Relaxed structures: P63/mmc Dy(10-11) on Pm-3m KHgF3(110)

5 cells of Dy(10-11) on 4 of KHgF3(110), with [4-51-3] along [1-12]; the film is strained by −0.1% and −0.3% in the plane and +0.2% along its normal. The learned potential PET-MAD placed the film on the substrate, for up to three pairs of terminations. DFT then relaxed up to 6 Å on each side of the interface, with the rest of the substrate held and the rest of the film rigid, and the same atoms of each slab alone.

The interface (Dy50F84Hg28K28), relaxed in r2SCAN+rVV10:
190
Lattice="9.0205 6.3784 0 -9.0205 6.3784 0 0 0 48" pbc="T T F"
F -2.282 4.516 7.006
F 2.228 4.516 7.006
F -2.282 10.895 7.006
F 2.228 10.895 7.006
Hg -2.282 2.753 8.09
Hg 2.228 2.753 8.09
Hg -2.282 9.131 8.09
Hg 2.228 9.131 8.09
K -4.527 5.486 8.237
K -0.016 5.486 8.237
K 4.494 5.486 8.237
K -0.016 11.865 8.237
F -6.788 7.105 8.701
F -2.278 7.105 8.701
F 2.233 7.105 8.701
F 6.743 7.105 8.701
F -0.026 2.789 8.79
F -4.536 9.168 8.79
F -0.026 9.168 8.79
F 4.484 9.168 8.79
F -2.301 4.4 9.905
F 2.209 4.4 9.905
F -2.301 10.779 9.905
F 2.209 10.779 9.905
Hg -6.777 6.397 10.953
Hg -2.267 6.397 10.953
Hg 2.244 6.397 10.953
Hg 6.754 6.397 10.953
F -0.013 0.139 11.196
F -4.523 6.517 11.196
F -0.013 6.517 11.196
F 4.497 6.517 11.196
K -4.533 3.283 11.36
K -0.022 3.283 11.36
K 4.488 3.283 11.36
K -0.022 9.661 11.36
F -2.255 1.595 12.61
F 2.255 1.595 12.61
F -6.765 4.784 12.61
F -2.255 4.784 12.61
F 2.255 4.784 12.61
F 6.765 4.784 12.61
F -2.255 7.973 12.61
F 2.255 7.973 12.61
K 0 0 14.204
F -4.51 3.189 14.204
Hg -2.255 3.189 14.204
F 0 3.189 14.204
Hg 2.255 3.189 14.204
F 4.51 3.189 14.204
K -4.51 6.378 14.204
K 0 6.378 14.204
K 4.51 6.378 14.204
Hg -2.255 9.568 14.204
F 0 9.568 14.204
Hg 2.255 9.568 14.204
F -2.255 1.595 15.799
F 2.255 1.595 15.799
F -6.765 4.784 15.799
F -2.255 4.784 15.799
F 2.255 4.784 15.799
F 6.765 4.784 15.799
F -2.255 7.973 15.799
F 2.255 7.973 15.799
F 0 0 17.394
K -4.51 3.189 17.394
K 0 3.189 17.394
K 4.51 3.189 17.394
Hg -6.765 6.378 17.394
F -4.51 6.378 17.394
Hg -2.255 6.378 17.394
F 0 6.378 17.394
Hg 2.255 6.378 17.394
F 4.51 6.378 17.394
Hg 6.765 6.378 17.394
K 0 9.568 17.394
F -2.255 1.595 18.988
F 2.255 1.595 18.988
F -6.765 4.784 18.988
F -2.255 4.784 18.988
F 2.255 4.784 18.988
F 6.765 4.784 18.988
F -2.255 7.973 18.988
F 2.255 7.973 18.988
K 0 0 20.583
F -4.51 3.189 20.583
Hg -2.255 3.189 20.583
F 0 3.189 20.583
Hg 2.255 3.189 20.583
F 4.51 3.189 20.583
K -4.51 6.378 20.583
K 0 6.378 20.583
K 4.51 6.378 20.583
Hg -2.255 9.568 20.583
F 0 9.568 20.583
Hg 2.255 9.568 20.583
F -2.255 1.595 22.177
F 2.255 1.595 22.177
F -6.765 4.784 22.177
F -2.255 4.784 22.177
F 2.255 4.784 22.177
F 6.765 4.784 22.177
F -2.255 7.973 22.177
F 2.255 7.973 22.177
K -4.542 3.749 23.033
K 0.228 3.101 23.066
F -4.287 6.32 23.248
K -0.153 9.819 23.163
K -4.579 9.071 23.253
Hg 5.69 6.424 23.809
Hg -2.187 6.418 23.909
K 1.758 6.409 24.129
K -6.661 6.418 24.191
F -0.526 4.888 24.6
F -0.55 7.67 24.632
F 0.018 11.841 24.94
F 1.555 2.378 25.177
F -3.872 7.804 25.581
F -3.502 4.98 25.721
K -0.55 1.281 25.876
Hg 1.629 9.637 25.915
Hg 6.742 4.77 25.973
K 4.912 8.865 26.124
F 3.401 6.553 26.423
Hg -0.179 4.702 26.867
F -6.079 5.97 26.994
Dy -3.912 6.482 27.189
Hg 2.325 2.929 27.433
Hg -0.422 9.883 28.021
F -1.92 2.606 28.067
Hg -3.671 9.968 28.124
F -3.883 4.528 28.301
F 3.47 8.8 28.272
Dy 3.468 6.073 28.41
F -0.223 0.459 28.463
F 1.512 6.98 28.619
F 5.46 7.029 28.578
F -2.243 6.814 28.7
Dy -7.16 6.05 28.903
F -5.095 6.837 29.147
Dy -0.025 2.682 29.467
Dy -3.704 2.8 29.478
Dy -0.312 6.107 29.496
Dy 7.142 5.811 29.584
Dy 1.705 8.943 29.852
Dy 3.506 2.49 30.067
F -1.877 1.639 30.334
F 3.552 7.541 30.258
Dy -2.004 8.695 30.283
F 5.514 6.533 31.358
Dy 1.57 4.547 32.244
Dy 5.356 4.481 32.307
Dy -5.523 4.694 32.27
Dy -1.874 4.715 32.327
Dy -0.019 10.934 32.268
Dy 3.57 7.562 32.535
Dy 1.634 1.196 32.672
Dy 7.178 7.573 32.654
Dy -0.072 7.573 32.778
Dy -3.731 7.589 32.921
Dy -3.695 3.071 34.967
Dy -0.087 3.071 34.967
Dy 3.521 3.071 34.967
Dy -1.891 9.45 34.967
Dy 1.717 9.45 34.967
Dy -5.499 6.004 35.423
Dy -1.891 6.004 35.423
Dy 1.717 6.004 35.423
Dy 5.325 6.004 35.423
Dy -0.087 12.383 35.423
Dy -1.887 1.542 37.772
Dy 1.721 1.542 37.772
Dy -3.691 7.921 37.772
Dy -0.083 7.921 37.772
Dy 3.525 7.921 37.772
Dy -3.693 4.487 38.253
Dy -0.085 4.487 38.253
Dy 3.523 4.487 38.253
Dy -1.889 10.866 38.253
Dy 1.719 10.866 38.253
Dy -0.082 0.061 40.427
Dy -5.495 6.439 40.427
Dy -1.887 6.439 40.427
Dy 1.722 6.439 40.427
Dy 5.33 6.439 40.427
Dy -1.889 3.008 40.881
Dy 1.719 3.008 40.881
Dy -3.693 9.386 40.881
Dy -0.085 9.386 40.881
Dy 3.523 9.386 40.881

The strained slab of P63/mmc Dy(10-11) alone (Dy50), relaxed in r2SCAN+rVV10:
50
Lattice="9.0205 6.3784 0 -9.0205 6.3784 0 0 0 25.6" pbc="T T F"
Dy -7.561 6.027 7.266
Dy -3.953 6.03 7.269
Dy -0.345 6.029 7.268
Dy 3.264 6.028 7.267
Dy 6.872 6.03 7.269
Dy -0.343 2.551 7.657
Dy 3.264 2.551 7.659
Dy -2.148 8.931 7.656
Dy 1.461 8.93 7.659
Dy 5.068 8.93 7.656
Dy -5.756 4.486 9.821
Dy -2.148 4.484 9.82
Dy 1.46 4.486 9.821
Dy 5.069 4.484 9.82
Dy -0.344 10.864 9.821
Dy 1.461 1.077 10.296
Dy -3.951 7.456 10.297
Dy -0.344 7.456 10.297
Dy 3.266 7.456 10.297
Dy 6.873 7.456 10.298
Dy -3.952 2.987 12.573
Dy -0.343 2.987 12.573
Dy 3.265 2.987 12.573
Dy -2.148 9.366 12.573
Dy 1.461 9.366 12.573
Dy -5.756 5.92 13.029
Dy -2.148 5.92 13.029
Dy 1.461 5.92 13.029
Dy 5.069 5.92 13.029
Dy -0.344 12.299 13.029
Dy 1.464 1.458 15.379
Dy -3.948 7.837 15.379
Dy -0.34 7.837 15.379
Dy 3.268 7.837 15.379
Dy 6.877 7.837 15.379
Dy -3.95 4.403 15.859
Dy -0.342 4.403 15.859
Dy 3.267 4.403 15.859
Dy -2.146 10.781 15.859
Dy 1.463 10.781 15.859
Dy -5.751 6.355 18.033
Dy -2.143 6.355 18.033
Dy 1.465 6.355 18.033
Dy 5.073 6.355 18.033
Dy 8.681 6.355 18.033
Dy -2.146 2.924 18.488
Dy 1.462 2.924 18.488
Dy -3.95 9.302 18.488
Dy -0.342 9.302 18.488
Dy 3.267 9.302 18.488
